Relaxed surfaces of SbLa17Sc6O36 (P1)

Miller indices refer to the conventional cell with roughly a = 10.0 Å, b = 10.0 Å, c = 11.4 Å, alpha = 90.0°, beta = 90.0°, gamma = 120.0°. A slab's termination, or an adsorbate's site, needn't be the most stable one. Unless it was free, the lattice is the bulk crystal's, which may come from another functional.

A (1-20) slab (51 La, 108 O, 3 Sb and 18 Sc atoms), relaxed in r2SCAN with the first 90 atoms held:
180
Lattice="11.3278 0 0 0.1199 17.3804 0 0 0 31.9976" pbc="T T F"
O 0.776 4.365 12.188
O 4.699 15.823 12.187
O 8.469 10.131 12.252
La 9.833 3.858 12.567
La 6.173 9.625 12.597
La 2.431 15.439 12.559
O 1.268 0.24 12.71
O 8.904 6.07 12.704
O 5.127 11.818 12.749
O 6.706 0.164 12.836
O 2.984 6.05 12.921
O 10.659 11.878 12.873
La 5.332 6.112 13.446
La 8.923 0.375 13.481
La 1.624 11.968 13.51
La 2.397 8.351 13.586
La 9.998 14.173 13.575
Sb 6.116 2.597 13.8
O 4.696 8.347 14.05
O 0.967 14.222 14.146
O 8.052 2.678 14.329
O 6.388 14.288 14.342
O 2.526 2.682 14.367
O 10.08 8.477 14.372
La 1.461 4.884 14.479
La 9.127 10.692 14.513
La 5.376 16.482 14.454
O 10.479 4.367 14.841
O 5.303 4.119 14.947
O 6.843 10.155 14.869
O 3.068 16.04 14.862
O 1.291 10.074 14.969
O 8.993 15.886 14.976
La 1.43 0.617 15.099
La 9.043 6.404 15.117
La 5.378 12.114 15.226
O 10.453 1.217 15.293
O 5.298 1.44 15.323
O 6.77 6.86 15.303
O 1.314 7.129 15.402
O 3.069 12.776 15.382
O 8.978 12.954 15.389
Sc 3.804 2.916 16.04
Sc 5.696 8.673 16.011
Sc 2.005 14.52 16.049
Sc 7.664 14.547 16.003
Sc 9.462 2.943 16.128
Sc 11.366 8.715 16.052
O 4.406 10.226 16.353
O 2.599 4.505 16.626
O 6.41 16.132 16.638
O 10.082 10.311 16.719
O 8.441 4.706 16.808
O 0.943 16.321 16.75
La 6.144 5.213 17.019
La 2.368 11.024 16.958
O 6.438 13.261 17.035
La 9.977 16.849 16.977
O 2.592 1.566 17.052
O 10.064 7.406 17.098
O 4.644 7.156 17.202
O 0.841 13.079 17.204
O 8.414 1.464 17.268
La 6.118 0.958 17.612
La 2.376 6.772 17.575
La 9.898 12.571 17.583
O 1.332 8.954 17.726
O 8.969 14.783 17.72
O 5.072 3.152 17.764
O 10.604 3.211 17.889
O 6.771 8.877 17.851
O 3.049 14.763 17.937
La 1.569 3.301 18.526
La 8.988 9.089 18.497
La 5.397 14.826 18.462
La 9.943 5.507 18.591
La 2.462 17.064 18.601
Sb 6.181 11.311 18.816
O 4.761 17.06 19.066
O 0.912 5.555 19.162
O 8.117 11.392 19.345
O 6.332 5.622 19.358
O 2.591 11.396 19.383
O 10.145 17.19 19.387
La 9.072 2.025 19.529
La 5.321 7.815 19.47
La 1.526 13.598 19.495
O 6.788 1.488 19.885
O 3.012 7.373 19.877
O 10.544 13.081 19.857
O 6.621 8.895 8.286
La 8.784 9.075 8.684
Sb 6.011 11.049 8.88
O 6.252 5.454 9.517
La 5.196 7.471 9.517
O 2.411 11.353 9.509
O 9.972 17.094 9.477
La 9.125 1.883 9.61
O 7.881 11.079 9.588
La 1.327 13.433 9.634
O 2.866 7.289 9.873
O 10.505 12.995 9.877
O 6.91 1.438 9.972
O 8.775 7.336 10.041
O 5.291 12.6 10.016
O 0.713 1.539 10.15
La 1.595 9.271 10.115
La 9.114 15.101 10.096
O 10.524 9.777 10.178
La 5.455 3.333 10.263
O 5.084 9.949 10.324
O 6.938 15.657 10.408
O 8.803 4.099 10.489
O 3.277 4.255 10.607
O 1.139 15.52 10.558
Sc 7.742 5.771 10.852
Sc 3.814 11.586 11.024
Sc 11.437 17.291 10.953
Sc 5.964 17.364 11.043
O 4.357 1.417 11.12
Sc 9.453 11.656 11.074
Sc 2.128 5.774 11.159
La 2.197 2.296 11.609
O 6.225 7.331 11.661
O 2.562 13.15 11.651
O 9.798 1.593 11.771
O 0.907 7.655 11.806
O 8.479 13.351 11.792
La 6.149 13.913 11.814
La 9.952 8.138 11.949
O 2.572 10.188 12.09
O 9.981 16.025 12.127
O 6.384 4.247 12.298
O 1.348 1.41 20.038
O 5.402 12.863 20.005
O 8.979 7.24 20.058
La 1.438 9.32 20.058
La 9.112 15.122 20.077
La 5.315 3.458 20.236
O 3.02 4.08 20.395
O 10.487 9.907 20.37
O 5.407 10.141 20.406
O 6.823 15.597 20.368
O 8.974 4.297 20.46
O 1.528 15.842 20.471
Sc 5.605 17.376 20.857
Sc 1.986 5.787 21.009
Sc 7.653 5.847 21.011
Sc 3.922 11.599 20.996
Sc 11.276 0.106 21.166
Sc 9.535 11.617 21.182
O 4.384 1.579 21.48
O 10.243 1.83 21.629
O 6.459 7.51 21.705
O 2.764 13.222 21.657
O 0.868 7.692 21.85
La 2.244 2.335 21.965
O 6.339 4.633 22.047
La 9.812 8.163 22.025
O 8.474 13.46 21.981
La 6.122 13.961 22.003
O 10.366 15.864 22.025
O 0.855 4.415 22.133
O 2.69 10.23 22.072
O 4.828 15.925 22.215
O 8.517 10.156 22.338
La 10.049 3.995 22.478
La 2.513 15.683 22.547
La 6.259 9.845 22.636
O 1.365 0.321 22.688
O 8.941 6.088 22.695
O 3.328 6.246 22.684
O 5.162 11.908 22.683
O 10.959 12.129 22.664
La 2.601 8.249 23.346
La 5.497 6.229 23.353
La 1.749 12.116 23.362
La 10.222 14.214 23.405
O 4.818 8.406 23.922
O 1.159 14.206 23.951

A (101) slab (34 La, 72 O, 2 Sb and 12 Sc atoms), relaxed in r2SCAN with the first 46 atoms held:
120
Lattice="10.0315 0 0 4.9639 14.3248 0 0 0 28.7008" pbc="T T F"
Sc 5.028 3.665 11.909
Sc 10.04 8.461 11.931
O 11.126 10.386 11.881
Sc 5.044 13.266 11.899
O 3.99 1.832 12.163
O 4.018 11.507 12.18
La 5.977 0.42 12.334
La 10.994 5.182 12.316
O 9.035 6.674 12.272
La 5.834 9.976 12.444
O 8.392 0.115 12.508
O 3.353 4.833 12.509
O 8.313 9.605 12.518
O 9.351 3.677 13.285
O 9.258 13.231 13.323
O 4.716 8.053 13.358
La 2.506 0.579 13.604
La 7.494 5.329 13.622
Sb 12.278 10.114 13.581
O 5.685 3.72 13.941
O 10.762 8.755 14.009
O 5.663 13.346 13.96
O 11.747 11.7 14.692
O 6.261 0.327 14.823
O 11.238 5.202 14.792
La 13.502 13.837 14.829
La 3.513 4.339 14.876
La 8.474 9.107 14.896
O 6.198 9.953 14.889
O 1.933 2.432 14.96
O 7.028 7.152 15.021
Sc 9.946 12.974 15.343
Sc 10.06 3.431 15.359
Sc 5.065 8.138 15.375
O 8.913 1.627 15.802
La 6.618 2.479 15.813
O 8.17 4.401 15.805
La 11.642 7.306 15.84
La 6.549 12.096 15.846
O 8.183 14.039 15.827
O 3.881 6.377 15.945
O 3.222 9.11 15.87
O 8.814 11.24 15.886
O 14.376 12.616 16.735
O 4.472 3.145 16.811
O 9.458 7.908 16.752
La 8.272 0.049 8.05
La 3.269 4.819 8.003
O 1.859 3.074 8.062
La 8.302 9.621 8.063
O 6.937 7.859 8.163
O 6.246 10.489 8.226
O 11.856 12.606 8.153
O 6.247 0.934 8.349
O 11.272 5.718 8.307
Sc 10.153 3.934 8.77
O 3.905 6.932 8.843
Sc 5.139 8.729 8.794
Sc 10.109 13.462 8.811
O 3.267 0.015 8.904
O 8.905 2.15 8.934
O 8.305 4.845 9.001
O 8.87 11.665 9.004
La 6.689 3.14 9.097
La 11.725 7.88 9.072
O 13.303 9.607 9.094
La 6.637 12.642 9.071
O 4.363 3.67 9.7
O 14.37 13.242 9.732
O 9.461 8.532 9.822
La 2.645 1.924 10.063
La 7.654 6.748 10.153
La 12.657 11.527 10.232
O 10.822 3.603 10.593
O 5.777 8.418 10.618
O 10.737 13.144 10.654
O 6.735 2.498 11.25
O 11.731 7.336 11.269
O 6.703 12.083 11.254
O 6.117 5.408 11.443
O 1.113 0.72 11.486
La 9.163 2.127 11.59
La 4.159 6.876 11.601
La 9.061 11.667 11.668
La 2.585 1.61 17.235
La 12.635 11.011 17.162
O 10.815 12.755 17.245
La 7.677 6.311 17.274
O 10.737 3.271 17.359
O 5.801 7.932 17.415
O 6.727 1.823 17.981
O 11.808 6.663 18.049
O 6.702 11.499 18.061
La 9.094 1.622 18.344
La 4.116 6.367 18.447
La 9.111 11.176 18.368
O 1.131 0.283 18.633
O 11.17 9.843 18.642
O 6.289 4.891 18.831
Sc 4.971 3.093 18.921
Sc 10.034 7.989 18.929
Sc 4.939 12.702 18.941
O 9.138 6.151 18.996
O 3.993 1.267 19.09
O 3.956 10.837 19.067
La 11.031 14.225 19.141
O 3.319 4.282 19.235
La 10.972 4.792 19.217
O 8.348 9.148 19.204
La 6.031 9.476 19.168
O 13.33 13.906 19.228
O 8.969 3.396 19.877
O 4.31 8.079 20.014
O 9.317 12.826 20.005
Sb 7.331 4.316 20.513
La 12.568 9.35 20.525
La 7.504 14.063 20.489
O 6.154 2.771 20.568
O 11.147 7.781 20.57
O 6.004 12.561 20.609

A (-111) slab (34 La, 72 O, 2 Sb and 12 Sc atoms), relaxed in r2SCAN with the first 45 atoms held:
120
Lattice="10.0543 0 0 4.9362 14.2471 0 0 0 28.6325" pbc="T T F"
Sc 9.975 9.474 11.821
Sc 4.998 4.755 11.866
Sc 14.981 14.234 11.891
O 8.906 11.338 12.118
O 8.995 1.819 12.164
O 3.926 6.593 12.192
La 10.954 3.239 12.281
La 5.895 8.02 12.311
La 10.885 12.685 12.327
O 3.337 3.617 12.38
O 8.293 8.324 12.4
O 13.273 13.074 12.506
O 9.281 4.768 13.246
O 4.299 9.581 13.262
O 9.305 14.234 13.302
La 7.476 3.085 13.564
La 12.486 8.003 13.631
La 7.411 12.612 13.567
O 5.671 4.74 13.832
O 10.583 9.44 13.784
O 5.548 14.153 13.919
O 1.172 3.286 14.744
O 6.288 8.004 14.714
La 3.439 4.168 14.79
La 8.522 8.88 14.787
O 6.874 1.174 14.866
O 11.85 6.048 14.885
O 6.938 10.765 14.899
La 13.453 13.515 14.877
O 11.04 12.56 15.088
Sc 10.012 5.016 15.307
Sc 5.021 9.726 15.329
Sc 4.968 0.294 15.367
O 8.108 3.987 15.73
O 3.512 8.404 15.741
La 1.514 1.179 15.767
O 3.849 2.042 15.781
La 6.531 5.935 15.791
O 8.043 13.545 15.765
O 8.853 6.76 15.879
Sb 11.386 10.771 15.934
O 13.973 11.483 15.864
O 9.501 10.258 16.622
O 9.392 0.59 16.673
O 4.354 5.252 16.742
La 8.166 8.442 7.915
O 6.729 10.118 7.994
La 13.224 13.163 8.007
O 6.869 0.663 8.106
La 3.41 3.697 8.101
O 11.907 5.392 8.092
O 11.19 12.253 8.205
O 1.224 2.754 8.309
O 6.237 7.488 8.527
Sc 10.239 4.46 8.748
O 8.737 6.298 8.8
Sc 5.037 9.257 8.774
Sc 10.059 14.004 8.75
O 3.187 8.413 8.869
O 13.848 11.088 8.935
O 8.181 13.129 8.869
O 3.897 1.548 8.985
Sb 6.887 5.438 8.971
La 11.623 10.084 8.988
La 1.654 0.607 9.058
O 8.302 3.814 9.298
O 9.289 9.543 9.581
O 9.381 0.048 9.713
O 4.172 4.719 9.854
La 7.601 1.781 10.111
La 2.601 6.517 10.116
La 7.555 11.257 10.052
O 10.81 4.879 10.588
O 5.699 9.623 10.598
O 10.693 14.245 10.604
O 6.701 5.858 10.912
O 11.666 10.678 11.166
O 1.692 1.151 11.26
O 11.02 7.747 11.407
La 9.101 6.273 11.518
La 4.03 11.082 11.525
O 6.001 12.5 11.459
La 4.124 1.549 11.58
O 6.052 2.926 11.563
La 7.568 2.109 17.15
La 2.568 6.828 17.164
La 7.522 11.655 17.164
O 5.698 0.474 17.348
O 10.713 5.135 17.31
O 5.76 9.951 17.338
O 11.634 11.382 17.801
O 1.668 1.747 18.001
O 6.685 6.495 18.034
La 4.059 2.075 18.339
La 9.092 6.76 18.349
La 4.021 11.53 18.315
O 6.102 3.405 18.625
O 11.122 8.194 18.603
O 6.025 12.915 18.589
Sc 9.97 0.523 18.874
Sc 4.944 5.264 18.934
Sc 9.967 10.047 18.853
O 8.945 2.369 19.04
O 3.922 7.137 19.092
La 5.993 8.471 19.12
O 8.325 8.884 19.094
O 8.911 11.899 19.055
La 11.014 3.699 19.159
O 3.267 4.101 19.227
La 10.942 13.247 19.178
O 13.257 13.578 19.159
O 4.3 0.42 20.015
O 9.313 5.133 20.022
O 4.276 9.889 19.98
La 12.528 8.661 20.427
O 11.174 10.375 20.389
La 7.411 13.433 20.447
O 0.991 0.712 20.549
La 7.494 3.874 20.468
O 6.03 5.422 20.595
